Relaxed surfaces of SrBi5O9 (P1)

Miller indices refer to the conventional cell with roughly a = 4.1 Å, b = 6.9 Å, c = 9.9 Å, alpha = 82.0°, beta = 78.3°, gamma = 89.8°. A slab's termination, or an adsorbate's site, needn't be the most stable one. Unless it was free, the lattice is the bulk crystal's, which may come from another functional.

A (001) slab (10 Bi, 18 O and 2 Sr atoms, net moment 0.6 μB), relaxed in r2SCAN+rVV10 with the first 12 atoms held:
30
Lattice="4.0604 0 0 -0.2045 13.4422 0 0 0 24.7261" pbc="T T F"
O 2.017 5.44 10.533
O 1.915 12.161 10.533
O 3.907 2.483 10.685
O 3.805 9.205 10.685
Sr 0.057 0.012 11.524
Sr -0.045 6.733 11.524
Bi 2.09 3.392 11.567
Bi 1.988 10.113 11.567
O 2.108 1.147 12.603
O 2.005 7.868 12.603
O 3.762 4.479 12.724
O 3.66 11.2 12.724
O 3.982 4.492 7.999
Bi 1.84 5.421 8.478
Bi 1.847 12.273 8.508
Bi 3.947 2.403 8.554
Bi 3.915 9.02 8.579
O 1.74 10.041 8.815
O -0.109 13.18 8.856
O 0.285 7.045 8.956
O 1.905 3.105 9.078
O 0.023 6.824 14.381
O 1.569 10.041 14.539
Bi 1.955 7.792 14.64
O 0.13 13.217 14.552
Bi 1.946 1.167 14.66
Bi 0.002 4.641 14.716
Bi 3.789 11.138 14.762
O 0.247 2.574 14.873
O 2.045 5.056 15.257

A (001) slab (10 Bi, 18 O and 2 Sr atoms, net moment 0.1 μB), relaxed in r2SCAN+rVV10 with the first 12 atoms held:
30
Lattice="4.0604 0 0 -0.2045 13.4422 0 0 0 24.7261" pbc="T T F"
O 2.017 5.44 10.533
O 1.915 12.161 10.533
O 3.907 2.483 10.685
O 3.805 9.205 10.685
Sr 0.057 0.012 11.524
Sr -0.045 6.733 11.524
Bi 2.09 3.392 11.567
Bi 1.988 10.113 11.567
O 2.108 1.147 12.603
O 2.005 7.868 12.603
O 3.762 4.479 12.724
O 3.66 11.2 12.724
O 3.896 4.891 8.035
O 1.369 10.384 8.375
Bi 1.83 5.446 8.496
Bi 1.779 12.472 8.518
Bi 3.951 2.395 8.582
Bi 3.904 8.96 8.583
O 0.157 0.099 8.924
O 1.323 7.528 8.991
O 1.87 3.128 9.063
O 0.021 6.839 14.287
O 1.587 10.035 14.449
Bi 1.944 7.785 14.635
O 0.166 13.177 14.558
Bi 1.94 1.175 14.666
Bi -0.002 4.634 14.73
O 0.252 2.546 14.777
Bi 3.812 11.118 14.758
O 2.04 4.981 15.306

A (001) slab (10 Bi, 18 O and 2 Sr atoms), relaxed in r2SCAN+rVV10 with the first 17 atoms held:
30
Lattice="4.0604 0 0 -0.2045 13.4422 0 0 0 24.7261" pbc="T T F"
O 3.896 4.89 6.786
O 1.368 10.385 7.124
Bi 1.83 5.446 7.247
Bi 3.951 2.395 7.332
Bi 3.903 8.961 7.333
Bi 1.779 12.472 7.267
O 0.157 0.099 7.675
O 1.322 7.529 7.741
O 1.87 3.127 7.813
O 2.017 5.44 9.283
O 1.915 12.161 9.283
O 3.907 2.483 9.435
O 3.805 9.205 9.435
Sr 0.057 0.012 10.274
Bi 2.09 3.392 10.317
Sr -0.045 6.733 10.274
Bi 1.988 10.113 10.317
O 2.027 7.898 11.298
O 2.081 1.208 11.389
O 3.85 4.518 11.389
O 3.592 11.157 11.4
O 0.021 6.867 12.992
O 1.535 10.047 13.148
O 0.137 13.169 13.196
Bi 1.937 7.804 13.332
Bi 1.881 1.191 13.433
Bi 0.006 4.644 13.413
Bi 3.764 11.127 13.445
O 0.188 2.544 13.5
O 2.045 4.974 13.967

A (001) slab (10 Bi, 18 O and 2 Sr atoms), relaxed in r2SCAN+rVV10 with the first 13 atoms held:
30
Lattice="4.0604 0 0 -0.2045 13.4422 0 0 0 24.7261" pbc="T T F"
O 2.04 4.98 8.17
O 0.252 2.546 8.699
Bi -0.002 4.633 8.746
Bi 3.812 11.118 8.718
Bi 1.94 1.175 8.81
Bi 1.944 7.785 8.841
O 0.166 13.176 8.918
O 1.587 10.035 9.027
O 0.02 6.839 9.189
O 3.762 4.479 10.752
O 3.66 11.2 10.752
O 2.108 1.147 10.873
O 2.005 7.868 10.873
Sr 0.089 0.03 11.834
Bi 2.025 10.118 11.806
Bi 2.127 3.373 11.915
Sr -0.021 6.772 11.863
O 3.848 2.425 12.864
O 2.032 5.448 12.863
O 3.669 9.2 12.947
O 1.995 12.184 12.882
O 0.291 0.178 14.525
O 1.821 3.176 14.49
O 1.397 7.588 14.484
Bi 3.961 2.337 14.932
Bi 1.783 5.493 14.904
Bi 1.849 12.45 14.902
Bi 3.882 8.915 14.99
O 1.251 10.445 15.159
O 3.819 5.186 15.461

A (001) slab with H added as an adsorbate (20 Bi, 1 H, 36 O and 4 Sr atoms), relaxed in r2SCAN+rVV10 with the first 34 atoms held:
61
Lattice="8.1208 0 0 -0.2045 13.4422 0 0 0 24.7261" pbc="T T F"
O 3.896 4.89 6.786
O 7.956 4.89 6.786
O 1.368 10.385 7.124
O 5.428 10.385 7.124
Bi 1.83 5.446 7.247
Bi 5.89 5.446 7.247
Bi 3.951 2.395 7.332
Bi 8.011 2.395 7.332
Bi 3.903 8.961 7.333
Bi 7.964 8.961 7.333
Bi 1.779 12.472 7.267
Bi 5.839 12.472 7.267
O 0.157 0.099 7.675
O 4.217 0.099 7.675
O 1.322 7.529 7.741
O 5.383 7.529 7.741
O 1.87 3.127 7.813
O 5.931 3.127 7.813
O 2.017 5.44 9.283
O 6.077 5.44 9.283
O 1.915 12.161 9.283
O 5.975 12.161 9.283
O 3.907 2.483 9.435
O 7.968 2.483 9.435
O 3.805 9.205 9.435
O 7.865 9.205 9.435
Sr 0.057 0.012 10.274
Sr 4.118 0.012 10.274
Bi 2.09 3.392 10.317
Bi 6.15 3.392 10.317
Sr -0.045 6.733 10.274
Sr 4.016 6.733 10.274
Bi 1.988 10.113 10.317
Bi 6.048 10.113 10.317
O 3.857 4.51 11.286
O 6.137 7.953 11.338
O 2.002 7.942 11.441
O 3.565 11.148 11.424
O 7.646 11.278 11.419
O 2.063 1.002 11.46
O 7.933 4.355 11.534
O 6.103 1.209 11.566
H 0.028 2.093 12.335
O -0.045 6.648 13.069
O 4.274 6.701 13.091
O 5.605 10.167 13.107
O 0.111 2.06 13.299
O 3.836 2.485 13.345
Bi 4.01 4.653 13.292
O 1.533 12.097 13.34
Bi 6.172 8.014 13.382
O 4.106 13.165 13.424
Bi 2.176 0.843 13.494
Bi 1.75 7.704 13.455
Bi 3.582 11.125 13.469
Bi 7.619 11.264 13.479
Bi 5.712 1.441 13.57
Bi -0.051 4.507 13.592
O 0.191 9.307 13.608
O 5.881 4.111 13.901
O 2.137 5.041 13.946

A (001) slab with H added as an adsorbate (20 Bi, 1 H, 36 O and 4 Sr atoms), relaxed in r2SCAN+rVV10 with the first 34 atoms held:
61
Lattice="8.1208 0 0 -0.2045 13.4422 0 0 0 24.7261" pbc="T T F"
O 3.896 4.89 6.786
O 7.956 4.89 6.786
O 1.368 10.385 7.124
O 5.428 10.385 7.124
Bi 1.83 5.446 7.247
Bi 5.89 5.446 7.247
Bi 3.951 2.395 7.332
Bi 8.011 2.395 7.332
Bi 3.903 8.961 7.333
Bi 7.964 8.961 7.333
Bi 1.779 12.472 7.267
Bi 5.839 12.472 7.267
O 0.157 0.099 7.675
O 4.217 0.099 7.675
O 1.322 7.529 7.741
O 5.383 7.529 7.741
O 1.87 3.127 7.813
O 5.931 3.127 7.813
O 2.017 5.44 9.283
O 6.077 5.44 9.283
O 1.915 12.161 9.283
O 5.975 12.161 9.283
O 3.907 2.483 9.435
O 7.968 2.483 9.435
O 3.805 9.205 9.435
O 7.865 9.205 9.435
Sr 0.057 0.012 10.274
Sr 4.118 0.012 10.274
Bi 2.09 3.392 10.317
Bi 6.15 3.392 10.317
Sr -0.045 6.733 10.274
Sr 4.016 6.733 10.274
Bi 1.988 10.113 10.317
Bi 6.048 10.113 10.317
O 3.973 4.456 11.34
O 2.011 7.9 11.306
O 6.065 7.939 11.313
O 2.063 1.217 11.366
O 3.527 11.183 11.449
O 6.186 1.059 11.464
O 7.614 11.24 11.486
O 7.796 4.471 11.582
O 4.041 6.803 12.944
O -0.014 6.938 13.04
O 1.505 9.96 13.231
O 3.783 13.333 13.183
Bi 1.924 7.778 13.336
O 5.415 10.071 13.276
Bi 2.229 1.171 13.405
Bi 4.139 4.64 13.352
Bi 5.92 7.841 13.35
Bi 5.939 0.995 13.472
Bi 7.861 11.121 13.517
Bi 3.573 11.152 13.495
O 0.786 12.91 13.547
O 4.537 2.565 13.592
Bi 8.043 4.757 13.604
O 7.82 2.386 13.842
O 2.199 4.626 13.919
O 5.946 5.228 14.109
H 7.954 2.277 14.793

A (001) slab (20 Bi, 36 O and 4 Sr atoms), relaxed in r2SCAN+rVV10 with the first 34 atoms held:
60
Lattice="8.1208 0 0 -0.2045 13.4422 0 0 0 24.7261" pbc="T T F"
O 3.896 4.89 6.786
O 7.956 4.89 6.786
O 1.368 10.385 7.124
O 5.428 10.385 7.124
Bi 1.83 5.446 7.247
Bi 5.89 5.446 7.247
Bi 3.951 2.395 7.332
Bi 8.011 2.395 7.332
Bi 3.903 8.961 7.333
Bi 7.964 8.961 7.333
Bi 1.779 12.472 7.267
Bi 5.839 12.472 7.267
O 0.157 0.099 7.675
O 4.217 0.099 7.675
O 1.322 7.529 7.741
O 5.383 7.529 7.741
O 1.87 3.127 7.813
O 5.931 3.127 7.813
O 2.017 5.44 9.283
O 6.077 5.44 9.283
O 1.915 12.161 9.283
O 5.975 12.161 9.283
O 3.907 2.483 9.435
O 7.968 2.483 9.435
O 3.805 9.205 9.435
O 7.865 9.205 9.435
Sr 0.057 0.012 10.274
Sr 4.118 0.012 10.274
Bi 2.09 3.392 10.317
Bi 6.15 3.392 10.317
Sr -0.045 6.733 10.274
Sr 4.016 6.733 10.274
Bi 1.988 10.113 10.317
Bi 6.048 10.113 10.317
O 2.065 1.267 11.328
O 3.955 4.452 11.298
O 5.996 7.902 11.275
O 1.986 7.957 11.295
O -0.103 11.048 11.269
O 3.574 11.157 11.339
O 6.113 1.087 11.377
O 7.857 4.543 11.491
O 5.824 10.6 12.672
O 3.934 6.791 12.921
O -0.078 7.066 13.019
O 0.158 13.183 13.134
O 1.768 10.06 13.209
O 3.498 13.235 13.249
Bi 4.095 4.648 13.307
Bi 5.972 7.681 13.314
Bi 1.896 7.846 13.345
Bi 7.903 11.113 13.339
Bi 1.979 1.141 13.374
Bi 6.147 1.139 13.427
Bi 3.796 11.161 13.395
O 7.81 2.441 13.524
Bi 8.047 4.565 13.554
O 4.649 2.691 13.654
O 5.951 5.452 13.828
O 2.169 4.585 13.893

A (001) slab (20 Bi, 36 O and 4 Sr atoms), relaxed in HSE06+D4 with the first 34 atoms held:
60
Lattice="8.1208 0 0 -0.2045 13.4422 0 0 0 24.7261" pbc="T T F"
O 3.896 4.89 6.786
O 7.956 4.89 6.786
O 1.368 10.385 7.124
O 5.428 10.385 7.124
Bi 1.83 5.446 7.247
Bi 5.89 5.446 7.247
Bi 3.951 2.395 7.332
Bi 8.011 2.395 7.332
Bi 3.903 8.961 7.333
Bi 7.964 8.961 7.333
Bi 1.779 12.472 7.267
Bi 5.839 12.472 7.267
O 0.157 0.099 7.675
O 4.217 0.099 7.675
O 1.322 7.529 7.741
O 5.383 7.529 7.741
O 1.87 3.127 7.813
O 5.931 3.127 7.813
O 2.017 5.44 9.283
O 6.077 5.44 9.283
O 1.915 12.161 9.283
O 5.975 12.161 9.283
O 3.907 2.483 9.435
O 7.968 2.483 9.435
O 3.805 9.205 9.435
O 7.865 9.205 9.435
Sr 0.057 0.012 10.274
Sr 4.118 0.012 10.274
Bi 2.09 3.392 10.317
Bi 6.15 3.392 10.317
Sr -0.045 6.733 10.274
Sr 4.016 6.733 10.274
Bi 1.988 10.113 10.317
Bi 6.048 10.113 10.317
O 2.058 1.275 11.323
O 3.946 4.455 11.288
O 1.979 7.948 11.281
O 5.995 7.899 11.266
O -0.121 11.055 11.256
O 3.555 11.166 11.333
O 6.102 1.123 11.372
O 7.841 4.539 11.494
O 5.81 10.601 12.657
O 3.94 6.783 12.909
O -0.085 7.082 13.021
O 0.155 13.173 13.133
O 1.75 10.051 13.199
Bi 4.098 4.667 13.274
Bi 5.968 7.665 13.291
Bi 1.884 7.85 13.313
Bi 7.888 11.111 13.308
O 3.461 13.215 13.264
Bi 1.964 1.113 13.356
Bi 6.139 1.186 13.411
Bi 3.784 11.155 13.369
O 7.796 2.457 13.526
Bi 8.047 4.568 13.543
O 4.672 2.745 13.637
O 5.934 5.44 13.805
O 2.205 4.593 13.873

A (001) slab with H added as an adsorbate (20 Bi, 1 H, 36 O and 4 Sr atoms), relaxed in HSE06+D4 with the first 34 atoms held:
61
Lattice="8.1208 0 0 -0.2045 13.4422 0 0 0 24.7261" pbc="T T F"
O 3.896 4.89 6.786
O 7.956 4.89 6.786
O 1.368 10.385 7.124
O 5.428 10.385 7.124
Bi 1.83 5.446 7.247
Bi 5.89 5.446 7.247
Bi 3.951 2.395 7.332
Bi 8.011 2.395 7.332
Bi 3.903 8.961 7.333
Bi 7.964 8.961 7.333
Bi 1.779 12.472 7.267
Bi 5.839 12.472 7.267
O 0.157 0.099 7.675
O 4.217 0.099 7.675
O 1.322 7.529 7.741
O 5.383 7.529 7.741
O 1.87 3.127 7.813
O 5.931 3.127 7.813
O 2.017 5.44 9.283
O 6.077 5.44 9.283
O 1.915 12.161 9.283
O 5.975 12.161 9.283
O 3.907 2.483 9.435
O 7.968 2.483 9.435
O 3.805 9.205 9.435
O 7.865 9.205 9.435
Sr 0.057 0.012 10.274
Sr 4.118 0.012 10.274
Bi 2.09 3.392 10.317
Bi 6.15 3.392 10.317
Sr -0.045 6.733 10.274
Sr 4.016 6.733 10.274
Bi 1.988 10.113 10.317
Bi 6.048 10.113 10.317
O 3.964 4.458 11.337
O 2.005 7.91 11.301
O 6.054 7.951 11.31
O 2.056 1.211 11.368
O 6.168 1.075 11.465
O 3.507 11.181 11.457
O 7.588 11.241 11.494
O 7.789 4.469 11.59
O 4.038 6.785 12.943
O -0.016 6.939 13.047
O 3.777 13.333 13.2
Bi 4.134 4.65 13.322
Bi 1.906 7.779 13.316
Bi 5.898 7.842 13.331
O 1.476 9.95 13.254
O 5.366 10.038 13.308
Bi 2.215 1.143 13.394
Bi 5.907 1.039 13.461
Bi 3.558 11.148 13.489
Bi 7.858 11.124 13.508
O 4.519 2.604 13.576
Bi 8.033 4.759 13.596
O 0.789 12.892 13.553
O 7.808 2.385 13.848
O 2.246 4.646 13.923
O 5.914 5.187 14.077
H 7.951 2.269 14.794

A (001) slab (20 Bi, 36 O and 4 Sr atoms, net moment 0.4 μB), relaxed in r2SCAN+rVV10 with the first 34 atoms held:
60
Lattice="4.0604 0 0 -0.2045 13.4422 0 0 0 34.0522" pbc="T T F"
O 2.108 1.147 12.603
O 2.005 7.868 12.603
O 3.762 4.479 12.724
O 3.66 11.2 12.724
O 0.162 0.022 14.484
O 0.06 6.743 14.484
Bi 2.053 1.123 14.641
Bi 1.95 7.844 14.641
O 1.696 3.365 14.698
O 1.594 10.086 14.698
Bi 3.871 4.536 14.76
Bi 3.769 11.257 14.76
O 1.875 5.794 17.026
O 1.773 12.515 17.026
Bi 0.049 0.133 17.773
Bi -0.054 6.855 17.773
Bi 1.894 3.784 17.922
Bi 1.792 10.505 17.922
O 1.991 1.632 18.137
O 1.889 8.354 18.137
O 3.912 4.535 18.317
O 3.81 11.256 18.317
O 0.068 0.156 19.859
O -0.035 6.877 19.859
O 1.856 3.921 20.011
O 1.754 10.642 20.011
Sr 2.066 1.45 20.85
Bi 0.038 4.83 20.894
Sr 1.964 8.171 20.85
Bi -0.064 11.551 20.894
O 0.056 2.584 21.929
O -0.046 9.305 21.929
O 1.71 5.917 22.05
O 1.608 12.638 22.05
O -0.05 4.643 8.11
O 1.347 10.312 8.439
Bi 3.994 2.427 8.485
Bi 1.872 5.489 8.491
Bi 3.764 9.006 8.477
Bi 1.801 12.422 8.572
O 1.936 3.136 9.005
O -0.01 13.427 8.971
O 0.837 7.376 9.086
O 3.584 9.297 10.523
O 3.932 2.441 10.596
O 2.09 5.45 10.555
O 1.96 12.169 10.619
Bi 2.129 3.389 11.464
Sr 0.003 6.761 11.521
Sr 0.079 0.061 11.555
Bi 1.976 10.181 11.629
O 2.14 1.534 23.65
O 3.664 4.732 23.889
O 2.269 7.914 23.877
Bi -0.004 2.502 23.966
Bi 3.852 9.33 23.992
Bi 1.836 5.849 24.088
O 2.159 10.711 24.123
Bi 1.911 12.788 24.054
O -0.105 13.128 24.636

A (001) slab (20 Bi, 36 O and 4 Sr atoms), relaxed in r2SCAN+rVV10 with the first 22 atoms held:
60
Lattice="4.0604 0 0 -0.2045 13.4422 0 0 0 31.786" pbc="T T F"
O 2.108 1.147 12.603
O 2.005 7.868 12.603
O 3.762 4.479 12.724
O 3.66 11.2 12.724
O 0.162 0.022 14.484
O 0.06 6.743 14.484
Bi 2.053 1.123 14.641
Bi 1.95 7.844 14.641
O 1.696 3.365 14.698
O 1.594 10.086 14.698
Bi 3.871 4.536 14.76
Bi 3.769 11.257 14.76
O 1.875 5.794 17.026
O 1.773 12.515 17.026
Bi 0.049 0.133 17.773
Bi -0.054 6.855 17.773
Bi 1.894 3.784 17.922
Bi 1.792 10.505 17.922
O 1.991 1.632 18.137
O 1.889 8.354 18.137
O 3.912 4.535 18.317
O 3.81 11.256 18.317
O 3.982 4.417 8.033
O 3.88 11.138 8.033
Bi 1.972 5.427 8.44
Bi 1.869 12.149 8.44
Bi 3.982 2.348 8.618
Bi 3.88 9.07 8.618
O 0.03 0.22 8.861
O -0.072 6.941 8.861
O 1.94 3.028 9.056
O 1.838 9.75 9.056
O 1.994 5.444 10.516
O 1.892 12.165 10.516
O 3.939 2.476 10.708
O 3.837 9.197 10.708
Sr 0.053 0.002 11.512
Bi 2.073 3.382 11.515
Sr -0.049 6.723 11.512
Bi 1.971 10.103 11.515
O 0.064 0.135 19.885
O -0.039 6.856 19.885
O 1.854 3.929 20.035
O 1.752 10.65 20.035
Sr 2.07 1.446 20.806
Bi 0.019 4.842 20.848
Sr 1.968 8.167 20.806
Bi -0.084 11.563 20.848
O 0.073 2.508 21.989
O -0.029 9.229 21.989
O 1.661 5.965 22.077
O 1.559 12.686 22.077
O 2.283 1.387 24.043
Bi 0.031 2.564 24
O 3.595 4.759 24.04
O 2.181 8.108 24.043
Bi -0.072 9.285 24
O 3.493 11.48 24.04
Bi 1.767 5.924 24.092
Bi 1.665 12.645 24.092
